Relaxed structures: amorphous In59Ge30Al11 oxide

A learned potential made each cell by melting and quenching, and DFT then relaxed it at 0 K.

A cell of the glass, with its volume free (Al4Ge11In22O61), relaxed in r2SCAN+rVV10:
98
Lattice="10.8099 0 0 0 10.8099 0 0 0 10.8099" pbc="T T T"
In 3.893 9.691 0.033
O 7.341 4.863 0.228
O 8.291 8.051 0.337
O 0.054 8.058 0.4
In 7.891 0.77 0.648
O 4.535 6.043 0.935
In 6.448 7.116 0.879
O 9.669 10.486 1.136
In 1.782 7.152 1.236
In 9.607 4.482 1.338
Ge 9.576 8.729 1.404
In 0.212 1.269 1.527
O 8.72 2.523 1.534
In 3.964 1.74 1.654
O 5.718 3.174 1.705
O 4.514 10.432 1.836
O 2.082 0.676 2.043
O 0.706 5.633 2.086
O 0.324 3.21 2.244
O 3.089 3.517 2.232
O 6.213 8.599 2.45
O 7.086 0.57 2.578
O 6.603 6.113 2.743
O 2.403 8.303 2.827
Ge 1.681 4.353 2.955
In 4.815 4.89 2.977
O 9.578 8.266 3.038
Al 5.821 10.303 3.138
In 7.301 2.606 3.176
O 9.207 4.672 3.312
In 2.857 10.259 3.446
O 2.88 5.514 3.625
O 4.614 0.807 3.949
O 10.657 1.27 3.877
Al 10.181 3.109 3.864
Ge 6.285 7.527 3.917
In 9.502 6.528 4.114
O 5.853 3.582 4.27
O 0.877 3.852 4.556
O 8.715 2.654 4.725
O 4.886 6.731 4.671
In 2.641 7.286 4.711
O 6.012 9.38 4.711
O 7.691 7.289 4.999
O 0.523 6.847 5.193
O 3.068 9.295 5.23
Ge 0.285 0.839 5.498
In 4.961 2.156 5.528
O 2.041 1.248 5.645
O 0.37 9.915 5.964
O 3.84 3.757 6.139
O 8.423 10.165 6.116
O 9.258 5.421 6.151
Al 6.861 9.441 6.212
In 1.876 3.33 6.359
In 8.173 3.479 6.504
O 6.721 1.952 6.598
In 4.781 5.56 6.602
O 6.764 5.109 6.687
O 2.96 6.568 6.66
O 10.425 1.753 6.843
Ge 10.797 6.213 6.755
Al 7.814 6.547 6.759
O 9.345 7.666 6.883
Ge 9.747 9.361 6.853
In 2.847 10.387 6.875
O 6.434 7.826 7.135
O 0.776 4.748 7.36
O 4.162 1.15 7.717
O 6.206 10.155 7.741
O 0.515 7.116 8.25
O 3.807 8.972 8.218
O 9.222 3.629 8.387
Ge 5.535 8.656 8.441
O 1.673 0.261 8.497
In 6.528 1.305 8.507
O 2.228 3.03 8.524
In 2.566 7.203 8.596
O 9.982 9.597 8.579
O 8.107 6.345 8.653
In 10.338 0.905 8.825
Ge 2.896 1.494 8.949
O 4.499 6.14 8.864
O 6.742 3.564 9.07
In 0.561 4.04 9.349
O 8.36 0.843 9.442
Ge 8.189 4.708 9.365
In 9.678 7.602 9.487
O 2.114 5.48 10.205
O 5.707 8.636 10.188
O 4.358 3.599 10.297
O 9.857 5.246 10.277
Ge 3.88 5.274 10.287
O 0.253 2.137 10.36
O 3.456 0.913 10.494
O 2.707 8.127 10.502
O 6.072 1.527 10.588
Ge 6.088 3.363 10.759

A cell of the glass, with its volume free (Al4Ge11In22O61), relaxed in r2SCAN+rVV10:
98
Lattice="10.7726 0 0 0 10.7726 0 0 0 10.7726" pbc="T T T"
O 7.56 0.978 0.09
O 2.194 1.542 0.338
O 0 10.427 0.289
In 9.506 1.519 0.625
In 9.771 5.346 0.861
In 3.326 5.811 0.876
O 10.433 7.623 1.153
O 4.797 3.976 1.328
O 5.328 6.697 1.298
O 5.785 9.211 1.32
In 1.916 10.497 1.402
O 9.78 3.306 1.695
O 2.202 3.943 1.688
In 3.774 2.26 1.816
In 7.065 10.704 1.899
In 6.475 4.855 2.094
O 8.204 5.899 2.146
O 8.987 0.535 2.41
O 2.302 6.567 2.453
Ge 5.656 7.856 2.687
Al 0.733 7.526 2.82
O 1.016 9.309 2.762
O 3.007 0.721 2.863
O 0.047 5.78 2.871
O 5.774 1.02 3.115
O 7.227 3.159 3.109
Ge 1.542 4.754 3.143
O 4.192 8.542 3.439
O 7.105 8.619 3.355
In 9.474 2.772 3.74
In 10.136 10.149 3.719
O 5.538 6.179 3.753
O 0.629 3.606 4.15
In 9.01 6.046 4.09
O 10.012 7.936 4.111
In 4.34 10.58 4.224
Ge 6.332 2.332 4.429
O 2.767 4.893 4.461
In 3.528 6.845 4.568
O 1.582 7.489 4.685
O 10.422 1.149 4.779
O 8.35 10.051 4.844
O 8.95 4.309 5.173
O 7.482 6.874 5.258
Ge 7.346 8.663 5.256
O 5.024 1.6 5.392
O 7.767 2.035 5.501
O 6.159 3.971 5.455
Al 6.125 5.762 5.594
O 5.778 9.396 5.607
Ge 0.239 7.975 5.686
O 3.126 10.221 5.838
In 1.424 4.158 6.041
O 2.37 2.337 6.084
O 0.135 9.66 6.08
In 8.99 0.503 6.319
O 4.677 6.426 6.312
Al 7.773 3.714 6.399
In 1.475 0.504 6.507
O 10.372 6.712 6.641
O 8.136 8.533 6.994
In 4.148 2.468 7.078
In 4.584 9.655 7.231
O 7.25 5.205 7.296
O 10.689 4.06 7.543
O 2.055 5.511 7.54
O 10.512 1.172 7.568
O 3.256 8.228 7.908
O 8.242 2.853 7.98
O 7.872 0.222 8.092
In 3.864 6.169 8.247
O 4.64 0.678 8.315
Ge 9.969 2.669 8.262
O 5.491 3.246 8.449
In 0.147 6.007 8.499
Ge 7.744 9.281 8.486
O 2.102 10.565 8.571
O 2.645 2.41 8.743
O 6.027 9.246 8.886
In 6.58 1.52 9.122
Ge 7.256 5.392 9.056
O 5.857 6.518 9.153
Ge 2.384 8.885 9.312
O 0.683 8.229 9.366
Ge 3.244 0.938 9.612
O 8.913 5.797 9.593
O 10.436 2.65 9.933
O 3.635 4.697 9.906
O 8.652 8.785 9.924
In 1.653 3.476 10.24
Al 5.063 3.646 10.21
O 3.25 7.444 10.243
O 6.763 4.283 10.398
O 0.753 5.327 10.415
In 5.284 8.118 10.443
O 4.693 1.852 10.604
Ge 10.275 8.79 10.634
O 3.293 9.968 10.58

A cell of the glass, with its volume free (Al4Ge12In22O63), relaxed in r2SCAN+rVV10:
101
Lattice="10.894 0 0 0 10.894 0 0 0 10.894" pbc="T T T"
O 9.512 4.731 0.029
O 1.116 3.301 0.06
O 8.824 0.812 0.247
O 4.142 4.223 0.217
In 6.864 10.639 0.182
O 3.273 1.235 0.322
O 6.823 6.801 0.301
In 8.204 2.892 0.379
Ge 5.554 5.447 0.394
O 5.341 9.043 0.619
In 4.884 2.419 0.843
In 1.358 1.499 1.152
O 6.597 4.088 1.242
O 1.563 7.966 1.467
O 7.701 9.189 1.52
In 9.579 10.094 1.595
In 10.88 4.759 1.674
O 9.995 6.783 1.654
O 6.055 0.945 1.789
Al 6.507 7.881 1.777
O 9.857 2.763 1.871
In 3.094 6.64 2.01
O 5.145 6.131 2.135
O 1.931 4.986 2.349
O 0.489 0.02 2.428
O 7.508 6.712 2.88
O 8.504 0.422 2.972
O 4.599 2.755 3.044
O 1.785 2.166 3.174
In 1.108 8.96 3.219
Ge 9.078 2.041 3.266
In 6.536 4.879 3.254
Ge 9.224 6.928 3.291
Ge 5.252 1.126 3.378
O 3.154 8.222 3.4
O 5.975 8.765 3.384
O 3.951 10.829 3.381
O 9.593 8.736 3.466
O 9.897 5.21 3.618
O 7.732 3.077 3.674
In 2.85 3.82 3.857
Ge 4.4 9.231 3.965
In 7.687 9.816 4.13
Al 0.975 1.02 4.24
O 10.211 1.66 4.533
O 3.347 5.825 4.619
O 6.34 0.755 4.704
O 0.849 7.589 4.832
O 1.304 10.286 4.836
O 5.773 4.263 5.056
O 8.895 6.74 5.147
O 0.87 4.866 5.445
Ge 9.969 5.273 5.509
Ge 1.914 6.31 5.462
In 7.111 2.718 5.676
O 4.394 9.099 5.731
O 3.899 1.051 5.911
O 1.266 1.868 5.933
O 3.43 3.632 5.938
O 9.1 3.836 6.085
O 7.581 9.224 6.097
In 1.025 9.06 6.488
In 10.11 2.074 6.616
O 8.165 1.261 6.695
Ge 2.797 2.191 6.691
Ge 4.93 4.615 6.675
Ge 3.956 10.417 6.769
O 6.19 5.949 6.898
In 8.875 7.844 6.98
O 10.185 6.149 7.145
O 1.901 7.072 7.118
O 5.898 3.172 7.388
In 6.958 10.669 7.438
O 2.371 10.285 7.523
O 10.248 9.334 7.641
O 3.932 5.096 8.055
Al 0.723 6.175 8.143
O 5.001 10.698 8.139
O 2.912 2.159 8.44
O 1.086 4.492 8.426
O 10.658 1.602 8.514
Ge 6.384 6.471 8.541
O 8.057 7.019 8.726
O 5.387 7.898 8.762
Al 6.674 3.273 8.95
O 8.4 3.183 9.124
O 7.74 10.167 9.221
In 9.795 10.751 9.357
In 2.775 0.28 9.457
In 10.48 3.497 9.453
In 2.821 4.047 9.506
O 6.217 4.964 9.551
O 0.309 6.889 9.662
O 3.014 9.089 9.86
O 6.273 2.059 10.183
Ge 4.481 8.227 10.221
O 0.899 10.824 10.396
In 1.044 8.619 10.52
In 9.078 6.904 10.633
O 9.861 8.987 10.709
O 4.012 6.641 10.834

A cell of the glass, with its volume free (Al4Ge11In22O61), relaxed in r2SCAN+rVV10:
98
Lattice="10.7555 0 0 0 10.7555 0 0 0 10.7555" pbc="T T T"
O 3.949 5.294 0.25
Ge 9.302 6.201 0.305
O 4.38 8.223 0.446
O 3.81 0.846 0.564
In 1.755 1.579 0.693
O 6.115 3.749 1.144
In 10.719 9.244 1.141
O 8.508 4.94 1.225
O 8.541 1.905 1.434
O 6.142 6.462 1.375
O 0.23 0.522 1.591
O 10.226 7.093 1.621
O 6.513 10.306 1.614
O 1.863 5.832 1.764
O 0.901 3.206 1.85
O 3.563 3.129 2.065
In 5.683 8.426 2.137
Al 6.883 4.976 2.228
In 3.86 5.261 2.441
O 1.719 9.406 2.489
In 4.45 0.914 2.619
O 9.178 9.494 2.728
In 9.645 3.221 2.817
Ge 0.542 6.257 2.825
In 7.78 0.645 2.926
Ge 2.101 2.972 3.253
O 4.368 9.687 3.284
O 2.508 1.214 3.378
O 3.997 7.207 3.381
O 7.843 4.047 3.481
Ge 2.903 8.646 3.507
O 6.077 1.627 3.569
O 5.599 5.128 3.616
In 0.509 0.456 3.659
O 10.454 5.052 3.734
O 7.002 7.721 3.663
O 1.16 7.409 3.965
Ge 8.483 8.605 4.056
O 9.237 1.453 4.184
O 2.769 4.376 4.194
O 0.69 2.643 4.358
In 6.278 3.363 4.703
O 7.723 10.025 4.86
In 5.546 6.819 5.021
O 9.348 7.524 5.115
O 10.721 9.907 5.135
O 2.744 8.69 5.329
In 0.408 4.295 5.686
Al 1.501 7.444 5.699
O 4.567 3.199 5.9
O 5.231 0.412 5.987
Ge 3.318 4.494 6.016
O 1.86 5.81 6.041
O 7.127 5.832 6.167
Ge 6.572 10.028 6.208
In 8.814 1.531 6.255
O 5.592 8.569 6.333
O 4.454 5.795 6.502
Ge 8.608 6.724 6.521
O 7.227 2.895 6.55
In 3.759 9.908 6.746
Ge 0.572 10.093 6.726
O 1.984 0.352 6.759
O 10.215 2.902 6.915
O 2.118 3.55 6.954
O 9.915 5.655 6.958
O 0.897 8.348 7.218
O 7.446 0.264 7.377
O 10.049 0.127 7.639
O 8.145 7.96 7.641
In 5.78 1.829 7.695
In 6.016 5.035 7.874
In 2.477 1.982 8.186
O 4.118 0.675 8.444
In 9.595 4.148 8.423
O 3.23 8.889 8.531
O 4.839 3.508 8.648
O 2.144 6.285 8.897
Ge 1.779 7.948 8.889
O 7.726 4.566 9.116
Al 7.229 7.887 9.135
O 5.901 6.7 9.185
Ge 10.201 0.71 9.341
O 1.178 0.807 9.518
O 9.414 2.26 9.504
O 6.366 9.389 9.506
O 6.416 1.71 9.88
In 4.333 9.954 10.02
O 2.42 3.096 10.065
O 10.466 5.247 10.097
O 0.877 8.608 10.168
O 9.388 10.259 10.316
O 8.419 7.508 10.397
In 1.842 5.08 10.524
In 7.424 0.057 10.56
In 4.556 3.073 10.705
In 7.745 3.172 10.723
Al 5.052 6.634 10.717

A cell of the glass, with its volume free (Al4Ge11In22O61), relaxed in r2SCAN+rVV10:
98
Lattice="10.6729 0 0 0 10.6729 0 0 0 10.6729" pbc="T T T"
O 3.433 9.566 0.002
In 6.23 2.612 0.127
O 7.237 6.765 0.448
Al 5.54 7.038 0.516
O 10.449 9.697 0.504
O 7.906 3.789 0.562
O 1.573 1.121 0.848
Ge 10.55 0.752 0.929
O 4.797 5.564 1.073
In 2.233 3.023 1.178
O 0.186 3.725 1.155
O 6.247 0.957 1.42
O 1.627 7.862 1.418
In 6.849 9.707 1.407
O 9.716 6.68 1.497
O 5.343 8.344 1.617
In 0.968 5.836 1.702
O 4.74 2.974 1.804
In 7.987 5.505 1.941
In 3.376 9.051 2.023
In 10.303 8.56 2.292
O 9.727 1.254 2.435
O 2.754 4.573 2.395
O 3.788 0.446 2.508
Ge 4.588 4.634 2.587
Al 5.294 1.536 2.883
O 8.433 9.489 2.858
O 1.36 10.026 3.108
In 10.363 3.155 3.185
O 6.317 4.693 3.22
O 1.621 2.328 3.525
Ge 2.409 0.757 3.618
O 8.732 4.341 3.561
O 0.564 5.091 3.632
O 6.847 2.091 3.684
O 7.612 7.04 3.752
O 6.236 10.016 3.863
In 8.281 0.675 4.024
O 3.588 8.332 3.967
O 10.516 7.689 4.12
O 4.166 5.443 4.166
O 4.281 1.94 4.339
Ge 7.392 8.689 4.347
Al 7.308 3.576 4.551
In 2.254 4.691 4.729
In 1.663 8.445 4.736
In 9.633 5.902 4.946
In 5.912 6.177 4.942
O 2.766 0.048 5.206
O 8.876 2.352 5.259
In 4.623 9.535 5.355
O 8.458 9.647 5.506
O 7.55 5.032 5.708
O 6.207 8.116 5.663
O 1.935 6.553 5.78
O 0.026 4.317 6.035
Ge 4.495 2.206 6.064
O 5.967 3.22 6.149
O 3.174 3.516 6.125
O 0.427 9.501 6.11
O 5.514 0.542 6.419
O 9.362 7.096 6.622
Ge 9.611 8.779 6.641
Ge 9.845 2.926 6.669
O 3.148 8.755 6.894
In 1.787 0.036 7.045
O 4.637 6.532 7.002
O 0.477 1.81 7.071
Ge 2.815 7.006 7.226
O 3.432 1.465 7.514
In 6.957 4.436 7.648
In 2.099 3.085 7.834
Ge 6.195 0.216 8.03
O 8.733 3.359 8.014
O 7.87 0.592 8.114
O 2.612 5.322 8.105
Ge 5.668 7.473 8.112
O 7.169 6.588 8.249
O 5.781 9.188 8.265
O 9.544 9.127 8.405
O 1.468 7.413 8.554
O 0.609 3.925 8.915
O 1.576 10.633 9.038
Ge 1.015 5.686 9.128
O 5.728 3.99 9.251
Al 8.86 10.51 9.346
O 5.472 1.044 9.413
O 9.974 5.934 9.561
O 4.749 7.03 9.598
In 8.588 7.446 9.672
In 3.392 0.757 9.791
In 3.97 4.955 9.799
O 3.137 2.899 9.947
In 9.571 3.572 10.049
In 1.557 8.852 10.132
O 9.547 1.292 10.214
O 7.889 9.402 10.337
O 2.039 5.553 10.589

A cell of the glass, with its volume free (Al4Ge11In22O61), relaxed in r2SCAN+rVV10:
98
Lattice="10.8828 0 0 0 10.8828 0 0 0 10.8828" pbc="T T T"
Ge 10.785 4.098 0.064
O 1.092 8.018 0.077
O 1.758 3.798 0.416
Ge 9.843 0.844 0.532
In 3.705 5.179 0.467
O 9.079 8.38 0.553
O 10.59 2.445 0.809
In 7.255 4.76 0.753
O 6.687 2.603 0.926
O 6.572 9.272 0.934
O 2.176 0.664 1.053
O 10.723 5.59 1.132
Ge 2.219 2.351 1.323
O 3.922 3.071 1.289
Ge 1.054 6.906 1.412
In 4.642 9.726 1.574
O 5.506 5.547 1.748
O 2.612 6.328 1.874
O 9.248 0.324 2.092
Ge 5.345 2.308 2.052
In 8.274 9.211 2.214
O 8.547 4.278 2.284
O 4.881 0.718 2.528
O 0.073 7.763 2.657
O 7.702 7.111 2.795
O 1.915 2.386 3.088
Ge 6.029 6.572 3.099
O 5.16 8.078 3.107
In 9.445 5.955 3.169
O 3.259 9.591 3.284
O 5.845 3.309 3.383
O 0.624 10.691 3.665
In 2.72 0.575 3.874
Ge 0.077 9.05 3.859
In 7.909 3.364 4.094
O 0.369 5.584 4.109
O 9.215 9.364 4.093
In 9.579 0.64 4.276
O 7.636 1.358 4.431
In 1.045 3.689 4.443
Al 4.317 8.82 4.493
O 5.663 5.859 4.676
O 10.127 2.654 4.784
O 8.43 5.19 4.825
O 2.781 4.732 4.86
In 4.6 3.916 4.974
O 4.098 1.807 5.103
In 1.897 6.598 5.153
O 0.649 8.334 5.337
O 5.495 9.821 5.327
O 3.497 7.83 5.677
In 6.057 0.968 5.763
O 2.274 0.028 5.903
O 6.256 3.49 6.201
In 7.11 5.655 6.276
O 10.268 0.655 6.453
O 7.892 7.646 6.549
Ge 10.335 2.448 6.73
O 1.168 2.983 6.679
In 0.898 9.798 6.855
In 2.986 1.584 7.006
O 9.221 3.847 6.963
O 7.435 0.006 7.115
In 6.391 9.072 7.085
O 1.72 6.317 7.232
O 3.666 3.561 7.464
O 4.967 1.129 7.734
O 5.465 6.718 7.758
O 9.993 9.313 7.815
In 3.512 7.565 7.87
Ge 8.905 7.952 7.969
In 5.53 3.185 8.208
In 2.048 4.496 8.167
O 4.69 9.338 8.208
O 7.378 4.981 8.28
In 9.029 0.205 8.423
O 1.788 8.778 8.461
O 9.903 2.167 8.558
O 9.72 6.621 8.624
Ge 8.681 3.67 8.657
O 2.698 0.582 8.919
O 7.302 2.5 8.999
O 7.644 8.762 8.971
In 0.778 6.982 9.15
Al 6.146 5.914 9.154
Ge 4.353 10.791 9.187
O 0.373 4.674 9.325
O 2.896 6.076 9.545
O 5.31 4.553 9.948
O 10.732 10.829 10.208
O 5.39 0.759 10.316
Al 6.897 1.543 10.429
O 8.976 4.168 10.367
In 1.731 10.065 10.365
O 8.347 0.617 10.456
O 6.931 6.616 10.525
O 3.748 9.609 10.598
Al 7.538 8.262 10.682
